Relaxed structures from a DFT study of self-trapped holes (a peroxide at charge +2) in amorphous In-Ga oxide (In:Ga = 1:1)

They can include metastable forms and reference structures, such as a clean host or a free molecule. Learned potentials proposed many of the starting structures, and made any amorphous part.

A periodic cell (Ga36In36O108, charge +2), relaxed in r2SCAN:
180
Lattice="13.2056 0 0 0 13.2056 0 0 0 13.2056" pbc="T T T"
Ga 1.772 6.474 0.174
In 10.527 4.598 0.491
In 0.969 3.279 0.598
O 7.194 3.38 0.642
O 6.373 8.422 0.575
Ga 12.474 8.915 0.667
O 4.425 3.225 0.831
Ga 5.817 4.54 0.842
O 9.043 6.265 0.97
O 2.95 7.603 1.038
Ga 2.442 9.374 1.016
In 6.639 12.713 1.031
O 9.741 2.663 1.265
O 1.558 5.141 1.427
O 11.876 11.019 1.353
O 1.73 11.948 1.425
O 4.587 0.118 1.537
In 11.355 1.443 1.639
Ga 7.55 9.351 1.709
O 0.724 9.469 1.707
O 2.12 1.868 1.818
O 7.815 11.173 1.763
O 5.391 5.906 1.948
Ga 3.956 1.841 1.998
In 4.854 7.971 2.038
O 9.328 9.024 1.98
O 11.16 5.491 2.236
Ga 10.115 7.228 2.189
O 11.758 8.164 2.185
O 3.784 9.883 2.171
O 12.882 2.76 2.413
In 9.854 11.09 2.353
Ga 0.225 11.519 2.411
In 8.073 2.624 2.481
O 10.183 13.184 2.615
O 7.034 0.852 2.663
In 3.626 11.858 2.676
O 12.901 0.077 2.934
Ga 0.872 1.504 3.137
O 6.525 8.791 3.14
O 6.877 4.192 3.296
In 2.227 5.786 3.351
Ga 13.041 8.699 3.423
In 11.953 4.306 3.681
Ga 5.397 5.389 3.724
O 4.434 1.807 3.803
O 4.022 7.052 3.818
O 3.779 4.455 3.934
O 9.338 6.947 3.898
O 0.986 7.403 3.926
O 0.19 10.518 4.023
Ga 5.892 0.654 4.088
O 9.486 3.37 4.062
O 2.265 12.369 4.189
In 8.419 5.16 4.255
O 5.07 12.188 4.314
In 11.207 13.153 4.432
O 10.421 11.07 4.523
O 0.716 4.775 4.587
O 1.622 1.862 4.759
Ga 7.083 8.325 4.791
O 11.963 2.507 4.927
O 6.662 6.459 4.856
O 11.854 8.609 5.006
Ga 4.045 3.171 5.244
O 11.399 5.696 5.271
O 7.604 11.703 5.272
Ga 2.684 0.505 5.437
Ga 10.243 7.693 5.351
Ga 10.202 2.498 5.542
O 8.68 8.909 5.492
Ga 1.55 11.107 5.47
O 9.645 0.744 5.602
O 6.767 1.216 5.607
In 3.865 8.128 5.557
Ga 5.849 11.114 5.632
In 0.099 6.621 5.698
Ga 12.008 10.474 5.676
O 5.695 3.886 5.834
O 5.738 9.239 5.758
O 12.506 12.405 5.807
Ga 9.094 10.662 5.881
In 0.587 3.244 6.032
O 2.83 9.847 5.951
Ga 8.079 0.088 6.382
O 3.849 1.589 6.351
O 8.594 4.913 6.43
O 2.168 6.964 6.385
O 2.906 3.931 6.74
In 6.447 5.644 6.838
O 0.357 10.352 6.752
O 2.136 12.515 6.766
Ga 6.639 2.585 6.897
O 4.659 6.671 7.043
O 10.313 7.255 7.114
O 10.675 10.313 7.088
O 10.392 3.047 7.242
In 10.735 5.133 7.249
O 7.829 4.09 7.434
Ga 3.086 5.686 7.379
O 5.49 11.698 7.367
O 0.413 1.888 7.548
O 13.147 7.68 7.544
O 8.624 11.764 7.503
O 12.934 4.752 7.56
In 1.657 8.955 7.642
In 13.057 13.122 7.673
O 7.836 1.312 7.918
Ga 3.515 2.437 8.05
O 7.238 7.11 8.084
In 3.587 12.086 8.228
O 5.375 2.854 8.296
O 11.023 0.045 8.408
In 11.354 8.587 8.401
O 3.518 8.836 8.617
Ga 10.258 11.591 8.586
In 5.422 8.028 8.742
In 9.778 1.778 8.796
In 7.003 11.334 8.895
O 3.704 0.786 9.126
O 9.89 5.603 9.074
O 2.489 5.8 9.087
In 0.436 6.226 9.067
In 13.126 3.179 9.156
Ga 8.668 6.998 9.24
O 2.248 2.934 9.337
O 0.956 12.407 9.296
O 9.57 8.552 9.527
O 11.533 10.539 9.635
O 1.119 9.538 9.705
In 5.976 1.518 9.764
O 11.061 3.263 9.83
O 6.395 9.578 9.763
O 5.205 6.335 9.926
O 12.284 7.453 9.968
Ga 0.077 10.992 10.111
O 3.86 11.282 10.093
O 8.922 11.452 10.051
O 6.441 12.795 10.222
In 1.859 1.018 10.39
O 13.094 1.532 10.448
O 7.316 2.959 10.488
O 0.503 4.711 10.509
In 6.38 4.763 10.528
Ga 2.413 4.444 10.586
In 2.996 9.468 10.602
Ga 10.163 4.79 10.657
O 8.099 6.067 10.829
O 9.626 1.09 10.854
O 4.34 4.037 10.962
In 9.851 9.743 11.209
In 4.642 12.582 11.52
Ga 8.913 12.699 11.465
In 11.473 2.065 11.615
Ga 4.419 6.539 11.595
O 4.463 8.384 11.626
O 5.096 1.404 11.75
Ga 12.072 7.238 11.726
O 2.704 5.95 11.883
In 6.196 9.589 11.899
O 9.656 3.653 12.01
O 10.966 5.843 11.967
O 0.016 11.453 11.962
O 2.618 13.14 11.991
O 2.171 2.925 12.085
O 8.181 8.946 12.112
In 8.135 2.333 12.323
Ga 4.011 2.771 12.26
O 11.383 8.864 12.4
O 10.028 11.518 12.419
O 5.917 5.707 12.525
O 2.447 10.167 12.564
In 7.806 6.974 12.723
O 7.892 0.324 12.776
O 5.694 11.377 12.824
Ga 1.674 11.832 12.786
Ga 11.711 11.954 12.925
O 0.255 7.438 12.959
O 11.841 0.539 13.071
O 12.215 3.302 13.129

A periodic cell (Ga36In36O108, charge +2), relaxed in HSE06:
180
Lattice="13.2056 0 0 0 13.2056 0 0 0 13.2056" pbc="T T T"
Ga 1.786 6.478 0.187
In 10.533 4.597 0.482
In 0.963 3.3 0.621
O 7.199 3.406 0.635
O 6.371 8.44 0.571
Ga 12.478 8.875 0.663
O 4.444 3.212 0.84
Ga 5.809 4.55 0.85
O 9.069 6.29 0.936
O 2.963 7.629 1.013
Ga 2.438 9.391 1.007
In 6.643 12.726 1.009
O 9.728 2.668 1.267
O 11.87 11.022 1.365
O 1.723 11.931 1.422
O 1.566 5.157 1.453
O 4.591 0.115 1.556
In 11.335 1.45 1.643
Ga 7.544 9.363 1.708
O 0.717 9.452 1.695
O 7.817 11.184 1.74
O 2.117 1.885 1.835
O 5.361 5.917 1.946
Ga 3.955 1.839 2.007
In 4.848 7.985 2.035
O 9.318 9.029 1.996
O 11.143 5.471 2.235
Ga 10.105 7.223 2.195
O 11.75 8.152 2.184
O 3.786 9.898 2.152
O 12.864 2.753 2.413
In 9.849 11.081 2.352
Ga 0.22 11.516 2.413
In 8.055 2.648 2.474
O 7.031 0.872 2.64
O 10.198 13.165 2.607
In 3.637 11.856 2.682
O 12.9 0.069 2.948
Ga 0.856 1.504 3.134
O 6.534 8.77 3.128
O 6.87 4.228 3.276
In 2.234 5.788 3.378
Ga 13.036 8.694 3.42
In 11.984 4.344 3.68
Ga 5.394 5.414 3.718
O 4.453 1.826 3.801
O 4.011 7.077 3.816
O 9.347 6.914 3.906
O 0.965 7.386 3.924
O 3.791 4.484 3.981
O 0.202 10.507 4.015
Ga 5.901 0.662 4.078
O 9.417 3.348 4.081
O 2.292 12.351 4.202
In 8.4 5.15 4.28
O 5.107 12.183 4.287
In 11.194 13.107 4.42
O 10.422 11.05 4.516
O 0.728 4.774 4.601
O 1.573 1.837 4.771
Ga 7.086 8.32 4.785
O 11.952 2.588 4.926
O 6.653 6.458 4.87
O 11.85 8.609 5
Ga 4.078 3.176 5.262
O 11.421 5.714 5.285
O 7.637 11.691 5.271
Ga 2.653 0.505 5.448
Ga 10.259 7.666 5.354
Ga 10.199 2.503 5.532
O 8.686 8.886 5.488
Ga 1.573 11.085 5.471
O 9.675 0.741 5.585
O 6.774 1.194 5.609
In 3.879 8.117 5.572
Ga 5.878 11.115 5.606
In 0.114 6.626 5.708
O 5.741 9.245 5.723
Ga 12.016 10.457 5.679
O 12.486 12.392 5.809
O 5.726 3.87 5.854
Ga 9.106 10.635 5.884
In 0.553 3.238 6.03
O 2.833 9.816 5.964
O 3.825 1.59 6.339
Ga 8.109 0.084 6.369
O 8.599 4.907 6.438
O 2.177 6.951 6.383
O 0.369 10.338 6.731
O 2.942 3.932 6.762
In 6.44 5.646 6.848
O 2.155 12.492 6.768
Ga 6.671 2.567 6.91
O 4.664 6.672 7.054
O 10.327 7.243 7.121
O 10.68 10.299 7.088
O 10.39 3.05 7.234
In 10.738 5.128 7.259
O 5.516 11.679 7.343
O 7.835 4.117 7.416
Ga 3.093 5.687 7.389
O 0.394 1.887 7.547
O 13.16 7.679 7.547
O 8.627 11.746 7.504
O 12.929 4.744 7.57
In 1.66 8.957 7.651
In 13.026 13.128 7.654
O 7.9 1.322 7.881
Ga 3.513 2.443 8.045
O 7.225 7.099 8.108
In 3.649 12.105 8.187
O 5.384 2.806 8.288
O 11.013 0.029 8.402
In 11.35 8.567 8.409
O 3.508 8.798 8.634
Ga 10.248 11.577 8.586
In 9.811 1.768 8.784
In 5.42 8.021 8.778
In 7.008 11.349 8.893
O 3.662 0.78 9.096
O 9.874 5.583 9.088
O 2.481 5.789 9.088
In 0.445 6.217 9.055
In 13.16 3.177 9.166
Ga 8.658 6.984 9.262
O 0.875 12.418 9.282
O 2.253 2.921 9.355
O 9.581 8.529 9.547
O 11.513 10.524 9.635
O 1.117 9.559 9.699
In 5.931 1.557 9.822
O 11.094 3.245 9.824
O 6.377 9.605 9.759
O 5.193 6.331 9.945
O 12.303 7.444 9.959
Ga 0.053 10.989 10.109
O 3.806 11.299 10.056
O 8.911 11.473 10.059
O 6.35 12.814 10.149
In 1.846 0.959 10.33
O 13.12 1.552 10.47
O 7.276 2.973 10.542
O 0.506 4.716 10.496
Ga 2.411 4.44 10.605
In 6.373 4.785 10.584
Ga 10.235 4.763 10.646
In 2.99 9.485 10.589
O 9.659 1.1 10.848
O 8.055 6.107 10.846
O 4.343 4.023 10.969
In 9.848 9.739 11.211
In 4.612 12.569 11.489
Ga 8.961 12.716 11.472
In 11.5 2.059 11.621
Ga 4.411 6.569 11.606
O 4.469 8.411 11.6
Ga 12.084 7.232 11.713
O 5.031 1.386 11.754
O 2.709 5.961 11.892
In 6.198 9.606 11.895
O 9.673 3.657 12
O 11.003 5.823 11.956
O 0.007 11.463 11.959
O 2.592 13.133 11.962
O 2.164 2.993 12.13
O 8.172 8.967 12.11
In 8.158 2.353 12.338
Ga 3.988 2.778 12.276
O 11.392 8.852 12.393
O 10.049 11.513 12.403
O 5.9 5.731 12.545
O 2.44 10.175 12.552
O 7.886 0.339 12.74
In 7.802 7.001 12.729
O 5.701 11.405 12.787
Ga 1.665 11.833 12.782
Ga 11.718 11.952 12.942
O 0.255 7.416 12.96
O 11.809 0.539 13.085
O 12.217 3.299 13.136

A periodic cell (Ga36In36O108, charge +1, net moment 1 μB), relaxed in r2SCAN:
180
Lattice="13.2056 0 0 0 13.2056 0 0 0 13.2056" pbc="T T T"
Ga 1.814 6.456 0.176
In 10.546 4.615 0.458
In 0.983 3.28 0.621
O 6.402 8.411 0.567
Ga 12.518 8.885 0.647
O 7.181 3.365 0.721
O 4.412 3.243 0.842
Ga 5.82 4.543 0.822
O 9.077 6.277 0.926
O 2.975 7.593 1.039
Ga 2.463 9.358 1.014
In 6.638 12.717 1.043
O 9.692 2.611 1.178
O 1.593 5.134 1.445
O 11.894 11.022 1.361
O 1.74 11.93 1.426
O 4.597 0.124 1.55
In 11.353 1.455 1.614
Ga 7.576 9.362 1.685
O 0.746 9.45 1.702
O 2.138 1.871 1.838
O 7.831 11.187 1.757
O 5.404 5.903 1.939
O 9.363 9.051 1.909
Ga 3.979 1.85 2.016
In 4.881 7.976 2.032
Ga 10.141 7.25 2.14
O 3.81 9.886 2.15
O 11.173 5.474 2.208
O 11.792 8.146 2.159
In 9.87 11.107 2.345
O 12.882 2.741 2.417
Ga 0.238 11.511 2.417
In 8.082 2.632 2.527
O 10.195 -0.001 2.602
O 7.05 0.848 2.698
In 3.646 11.85 2.676
O 12.909 0.064 2.929
Ga 0.877 1.484 3.136
O 6.543 8.839 3.121
O 6.928 4.217 3.345
In 2.277 5.777 3.378
Ga 13.052 8.68 3.429
In 11.958 4.294 3.67
Ga 5.459 5.416 3.721
O 4.464 1.82 3.819
O 9.38 7.016 3.831
O 4.015 7.083 3.788
O 0.984 7.372 3.936
O 9.579 3.366 3.972
O 3.861 4.486 4.027
O 0.225 10.506 4.018
Ga 5.91 0.655 4.131
In 8.51 5.205 4.229
O 2.281 12.345 4.183
O 5.076 12.186 4.321
In 11.216 13.186 4.426
O 10.423 11.099 4.508
O 0.752 4.727 4.561
O 1.597 1.814 4.769
O 6.646 6.51 4.807
Ga 7.091 8.344 4.771
O 11.956 2.487 4.944
O 11.849 8.657 4.971
O 11.443 5.716 5.221
Ga 4.154 3.163 5.303
Ga 10.258 7.718 5.315
O 7.611 11.701 5.275
Ga 2.686 0.48 5.434
Ga 10.174 2.519 5.526
O 8.689 8.924 5.471
Ga 1.572 11.069 5.458
O 9.627 0.76 5.566
In 3.924 8.074 5.583
Ga 5.856 11.117 5.641
O 6.726 1.176 5.692
In 0.145 6.55 5.709
Ga 12.016 10.488 5.66
O 5.751 9.248 5.753
O 12.507 12.407 5.792
O 5.808 3.805 5.929
O 2.836 9.792 5.932
Ga 9.103 10.672 5.872
In 0.577 3.216 6.021
O 8.638 5.05 6.253
Ga 8.09 0.096 6.389
O 3.84 1.548 6.36
O 2.237 6.893 6.378
O 2.973 3.894 6.771
In 6.697 5.638 6.813
O 0.362 10.351 6.751
O 2.141 12.476 6.759
O 4.781 6.608 7.022
Ga 6.641 2.558 7.058
In 10.594 5.162 7.14
O 10.383 7.31 7.079
O 10.677 10.338 7.076
O 10.325 3.063 7.231
Ga 3.2 5.653 7.389
O 5.48 11.678 7.38
O 0.441 1.864 7.548
O 12.936 4.737 7.508
O 13.197 7.672 7.508
O 8.617 11.779 7.515
In 1.685 8.94 7.621
In 13.078 13.095 7.658
O 7.906 1.353 7.918
Ga 3.432 2.369 8.055
O 7.313 7.224 8.068
In 3.578 12.056 8.243
O 7.061 4.135 8.306
O 11.038 0.037 8.387
O 5.286 2.653 8.381
In 11.402 8.597 8.383
O 3.539 8.787 8.601
Ga 10.261 11.589 8.582
In 5.46 7.999 8.706
In 9.828 1.769 8.808
In 7 11.327 8.905
O 9.897 5.623 9.031
In 0.464 6.197 9.007
O 3.603 0.736 9.149
In 13.123 3.186 9.133
O 2.525 5.778 9.075
Ga 8.693 7.032 9.248
O 0.944 12.394 9.3
O 2.212 2.921 9.355
O 9.635 8.558 9.539
O 11.547 10.537 9.621
O 1.14 9.525 9.686
O 11.066 3.275 9.816
O 6.374 9.578 9.767
In 5.94 1.494 9.946
O 5.254 6.337 9.928
O 12.345 7.454 9.933
Ga 0.089 10.968 10.104
O 3.826 11.233 10.104
O 8.931 11.458 10.058
O 6.377 12.744 10.25
In 1.824 1 10.415
O 13.07 1.532 10.425
In 6.45 4.718 10.379
O 0.511 4.72 10.487
Ga 2.426 4.441 10.571
Ga 10.156 4.82 10.624
In 3.009 9.398 10.595
O 7.247 2.867 10.733
O 8.156 6.042 10.815
O 9.675 1.073 10.869
O 4.352 4.011 10.947
In 9.873 9.737 11.22
Ga 8.938 12.697 11.478
In 11.484 2.083 11.611
Ga 4.469 6.491 11.582
In 4.578 12.508 11.562
Ga 12.124 7.23 11.686
O 4.468 8.348 11.653
O 4.985 1.327 11.839
O 11.009 5.846 11.929
O 2.74 5.924 11.886
In 6.194 9.573 11.895
O 9.685 3.674 11.983
O 0.004 11.409 11.96
O 2.566 13.103 12.004
O 2.153 2.923 12.098
O 8.184 8.927 12.076
Ga 3.993 2.784 12.274
O 11.43 8.851 12.378
O 10.042 11.505 12.432
In 8.227 2.328 12.471
O 5.957 5.679 12.505
O 2.447 10.134 12.554
In 7.802 6.953 12.694
O 7.896 0.297 12.78
Ga 1.651 11.782 12.793
O 0.295 7.414 12.939
O 5.68 11.345 12.86
Ga 11.724 11.95 12.934
O 11.872 0.535 13.061
O 12.225 3.293 13.147

A periodic cell (Ga36In36O108, charge +1, net moment 1 μB), relaxed in HSE06:
180
Lattice="13.2056 0 0 0 13.2056 0 0 0 13.2056" pbc="T T T"
Ga 1.831 6.453 0.19
In 10.557 4.619 0.445
In 0.977 3.301 0.643
O 6.395 8.431 0.565
Ga 12.53 8.83 0.638
O 7.194 3.408 0.718
O 4.434 3.227 0.848
Ga 5.809 4.556 0.828
O 9.105 6.303 0.89
O 2.991 7.618 1.008
Ga 2.459 9.373 1.001
In 6.641 12.731 1.014
O 9.682 2.618 1.182
O 11.884 11.038 1.377
O 1.731 11.916 1.422
O 1.606 5.147 1.474
O 4.602 0.122 1.572
In 11.333 1.464 1.619
O 0.738 9.431 1.684
Ga 7.567 9.377 1.686
O 7.83 11.2 1.732
O 2.134 1.89 1.859
O 5.378 5.914 1.942
O 9.35 9.059 1.924
Ga 3.977 1.849 2.026
In 4.873 7.988 2.033
Ga 10.131 7.251 2.143
O 3.81 9.901 2.126
O 11.16 5.455 2.204
O 11.785 8.135 2.155
In 9.863 11.102 2.343
O 12.863 2.736 2.418
Ga 0.23 11.512 2.419
In 8.063 2.658 2.521
O 10.205 13.192 2.595
O 7.047 0.869 2.67
In 3.652 11.848 2.679
O 12.909 0.06 2.946
Ga 0.861 1.489 3.139
O 6.548 8.821 3.112
O 6.922 4.246 3.335
In 2.28 5.776 3.413
Ga 13.046 8.673 3.427
In 11.976 4.329 3.671
Ga 5.457 5.436 3.719
O 4.485 1.839 3.818
O 9.391 6.987 3.833
O 3.997 7.106 3.785
O 0.959 7.352 3.938
O 9.521 3.356 3.988
O 0.24 10.495 4.007
Ga 5.914 0.652 4.108
O 3.875 4.511 4.074
O 2.31 12.332 4.197
In 8.492 5.2 4.252
O 5.113 12.171 4.286
In 11.2 13.139 4.412
O 10.421 11.079 4.497
O 0.756 4.721 4.577
O 1.551 1.795 4.786
O 6.629 6.511 4.821
Ga 7.091 8.335 4.766
O 11.941 2.559 4.938
O 11.84 8.659 4.96
O 11.458 5.732 5.236
Ga 4.186 3.168 5.325
Ga 10.274 7.686 5.318
O 7.644 11.678 5.269
Ga 2.656 0.483 5.448
Ga 10.167 2.522 5.513
O 8.693 8.894 5.471
Ga 1.592 11.05 5.455
O 9.652 0.755 5.552
In 3.934 8.06 5.596
Ga 5.884 11.113 5.611
O 6.726 1.128 5.686
In 0.161 6.546 5.724
O 5.749 9.25 5.72
Ga 12.021 10.47 5.662
O 12.485 12.394 5.79
O 5.857 3.78 5.949
O 2.833 9.76 5.942
Ga 9.115 10.637 5.87
In 0.526 3.207 6.021
O 3.826 1.548 6.349
O 8.638 5.104 6.262
Ga 8.117 0.079 6.37
O 2.252 6.867 6.369
O 0.371 10.341 6.73
O 3.035 3.894 6.802
In 6.701 5.636 6.832
O 2.156 12.454 6.76
O 4.793 6.612 7.035
Ga 6.641 2.502 7.057
In 10.582 5.166 7.15
O 10.41 7.304 7.089
O 10.678 10.327 7.074
O 10.305 3.075 7.216
Ga 3.217 5.652 7.402
O 5.509 11.66 7.351
O 0.402 1.864 7.548
O 12.94 4.73 7.515
O 0.014 7.672 7.51
O 8.614 11.763 7.514
In 1.687 8.95 7.63
In 13.046 13.097 7.637
O 7.956 1.362 7.878
Ga 3.451 2.374 8.062
O 7.299 7.215 8.102
In 3.643 12.079 8.197
O 11.024 0.022 8.374
O 5.307 2.61 8.378
O 7.031 4.144 8.359
In 11.401 8.58 8.396
O 3.527 8.753 8.616
Ga 10.249 11.577 8.58
In 5.456 7.995 8.738
In 9.859 1.764 8.788
In 7.003 11.342 8.904
O 9.85 5.59 9.043
In 0.483 6.187 8.992
O 3.555 0.724 9.115
In 13.16 3.185 9.147
O 2.525 5.765 9.078
Ga 8.676 7.022 9.285
O 0.856 12.403 9.287
O 2.22 2.905 9.37
O 9.65 8.529 9.568
O 11.527 10.521 9.617
O 1.135 9.544 9.683
O 11.098 3.258 9.802
O 6.357 9.604 9.764
O 12.364 7.435 9.918
In 5.93 1.542 9.998
O 5.233 6.344 9.953
Ga 0.063 10.965 10.106
O 3.782 11.251 10.06
O 8.92 11.474 10.063
O 6.297 12.774 10.171
In 1.804 0.937 10.351
In 6.434 4.746 10.438
O 13.093 1.556 10.453
O 0.519 4.728 10.474
Ga 2.429 4.434 10.589
Ga 10.223 4.786 10.608
In 3.002 9.422 10.58
O 9.705 1.081 10.848
O 7.227 2.896 10.79
O 8.107 6.083 10.843
O 4.357 3.988 10.948
In 9.87 9.732 11.227
In 4.555 12.507 11.512
Ga 8.982 12.715 11.477
In 11.502 2.08 11.617
Ga 4.458 6.536 11.601
O 4.47 8.388 11.634
Ga 12.136 7.219 11.668
O 4.941 1.316 11.84
O 11.038 5.825 11.91
O 2.75 5.931 11.896
In 6.196 9.595 11.891
O 9.713 3.665 11.974
O 13.201 11.426 11.959
O 2.546 13.097 11.971
O 2.151 2.995 12.142
O 8.175 8.95 12.08
Ga 3.974 2.786 12.287
O 11.445 8.837 12.367
O 10.062 11.503 12.411
In 8.244 2.352 12.492
O 5.934 5.709 12.526
O 2.435 10.143 12.54
O 7.898 0.316 12.746
In 7.793 6.981 12.707
O 5.686 11.382 12.811
Ga 1.644 11.788 12.788
O 0.294 7.378 12.937
Ga 11.728 11.952 12.952
O 11.832 0.539 13.075
O 12.229 3.293 13.152
